Relaxed structures: In0.375Al0.625As/GaAs0.8125Sb0.1875 on In0.375Al0.625As(110)

Each layer is strained to the substrate's lattice, and an alloy is one quasirandom cell.

Bulk GaAs0.8125Sb0.1875, strained in its (110) plane (GaAs0.8125Sb0.1875), relaxed in r2SCAN+rVV10:
{"group": "Pmm2", "cell": {"a": 8.059, "b": 8.235, "c": 11.646}, "sites": [["As", "1a", 0, 0, 0.3759], ["As", "1a", 0, 0, 0.8751], ["As", "1b", 0, 0.5, 0.3754], ["As", "1b", 0, 0.5, 0.8745], ["As", "1c", 0.5, 0, 0.3758], ["As", "4i", 0.2437, 0.2483, 0.1278], ["As", "4i", 0.2443, 0.2479, 0.6233], ["Ga", "2e", 0.2373, 0, 0.7448], ["Ga", "2e", 0.2471, 0, 0.2517], ["Ga", "2f", 0.2374, 0.5, 0.2451], ["Ga", "2f", 0.2394, 0.5, 0.743], ["Ga", "2g", 0, 0.2483, 0.9969], ["Ga", "2g", 0, 0.2496, 0.4954], ["Ga", "2h", 0.5, 0.2394, 0.5052], ["Ga", "2h", 0.5, 0.25, 0.013], ["Sb", "1c", 0.5, 0, 0.8763], ["Sb", "1d", 0.5, 0.5, 0.3757], ["Sb", "1d", 0.5, 0.5, 0.8763]]}

A superlattice of the two layers (20 Al, 58 As, 32 Ga, 12 In and 6 Sb atoms), relaxed in r2SCAN:
128
Lattice="8.235 0 0 0 11.646 0 0 0 32.5574" pbc="T T T"
As 2.058 4.27 0.953
In 8.21 5.809 1.035
Al 4.126 11.588 1.03
In 8.227 11.59 1.033
In 4.139 5.811 1.068
As 2.162 10.111 1.132
As 6.073 10.083 1.057
As 6.175 4.178 1.179
As 4.223 1.268 3.121
In 2.095 2.8 3.1
As 8.23 7.45 3.08
Al 6.148 8.759 3.137
As 8.137 1.385 3.234
Al 6.143 2.808 3.209
As 4.13 7.337 3.219
Al 2.092 8.754 3.187
As 2.16 4.446 5.12
In 8.188 5.841 5.149
As 6.057 4.275 5.201
Al 4.149 5.843 5.17
As 6.178 10.147 5.176
As 2.059 10.201 5.199
Al 4.148 11.55 5.176
Al 8.206 11.56 5.182
As 8.138 1.396 7.125
As 4.129 7.33 7.126
As 4.218 1.286 7.219
In 2.093 2.826 7.162
Al 6.143 2.823 7.205
As 8.228 7.438 7.221
Al 2.091 8.747 7.206
Al 6.149 8.738 7.196
As 6.172 4.156 9.278
As 2.055 4.327 9.273
In 4.156 5.839 9.296
In 8.188 5.838 9.288
As 6.066 10.046 9.276
As 2.167 10.096 9.277
Al 4.146 11.554 9.271
In 8.208 11.561 9.294
As 4.22 1.277 11.326
Al 6.143 2.819 11.346
As 8.229 7.45 11.346
In 2.096 2.818 11.378
Al 6.149 8.748 11.36
Al 2.092 8.756 11.352
As 8.137 1.393 11.469
As 4.13 7.338 11.462
As 6.063 4.281 13.338
As 2.158 4.454 13.401
In 8.189 5.848 13.412
Al 4.15 5.851 13.422
As 6.179 10.139 13.391
As 2.059 10.197 13.365
Al 4.15 11.557 13.382
Al 8.204 11.565 13.422
As 4.219 1.342 15.395
As 8.134 1.372 15.407
In 2.073 2.848 15.449
Al 6.16 2.864 15.36
As 4.128 7.307 15.423
Al 2.076 8.739 15.373
Al 6.164 8.741 15.425
As 8.231 7.386 15.536
As 6.177 4.39 17.311
As 2.065 10.219 17.344
Ga 4.13 5.828 17.414
Ga 8.223 5.83 17.449
As 6.17 10.196 17.416
Ga 4.123 11.616 17.444
Ga 8.229 11.616 17.436
As 2.058 4.47 17.503
Ga 6.178 2.898 19.27
Ga 2.059 8.705 19.28
Ga 6.177 8.678 19.347
As 0.018 1.529 19.368
As 4.101 1.535 19.371
Ga 2.058 2.981 19.443
As 0.012 7.293 19.418
As 4.107 7.293 19.389
Ga 0.001 0.191 21.431
Ga 4.116 0.192 21.437
Sb 6.178 4.401 21.417
Ga 4.032 5.911 21.443
Sb 2.059 10.238 21.412
Sb 6.176 10.247 21.437
As 2.059 4.41 21.477
Ga 0.088 5.913 21.464
As 0.016 1.521 23.5
As 4.102 1.519 23.512
Ga 2.06 2.962 23.497
As 0.015 7.3 23.508
As 4.103 7.297 23.494
Ga 2.06 8.713 23.549
Ga 6.175 8.694 23.541
Ga 6.176 2.885 23.552
As 2.06 4.418 25.472
As 6.175 4.405 25.476
Ga 0.002 5.805 25.466
Ga 4.116 5.808 25.459
As 2.059 10.224 25.478
As 6.176 10.218 25.478
Ga 0.013 11.643 25.462
Ga 4.105 11.644 25.482
As 0.015 1.532 27.413
As 4.103 1.531 27.444
Ga 6.176 2.897 27.41
As 0.014 7.289 27.432
As 4.103 7.295 27.424
Ga 2.057 8.706 27.402
Ga 6.177 8.687 27.411
Ga 2.059 2.97 27.453
Ga 0.001 0.19 29.464
Ga 4.117 0.188 29.506
As 2.064 4.412 29.483
Ga 0.088 5.913 29.483
Ga 4.029 5.911 29.468
Sb 2.058 10.249 29.528
Sb 6.176 10.257 29.505
Sb 6.17 4.406 29.56
As 0.017 1.549 31.495
Ga 2.074 2.937 31.487
As 4.102 7.324 31.482
As 0.015 7.353 31.483
As 4.097 1.471 31.606
Ga 6.162 8.69 31.593
Ga 6.159 2.853 31.677
Ga 2.073 8.725 31.663
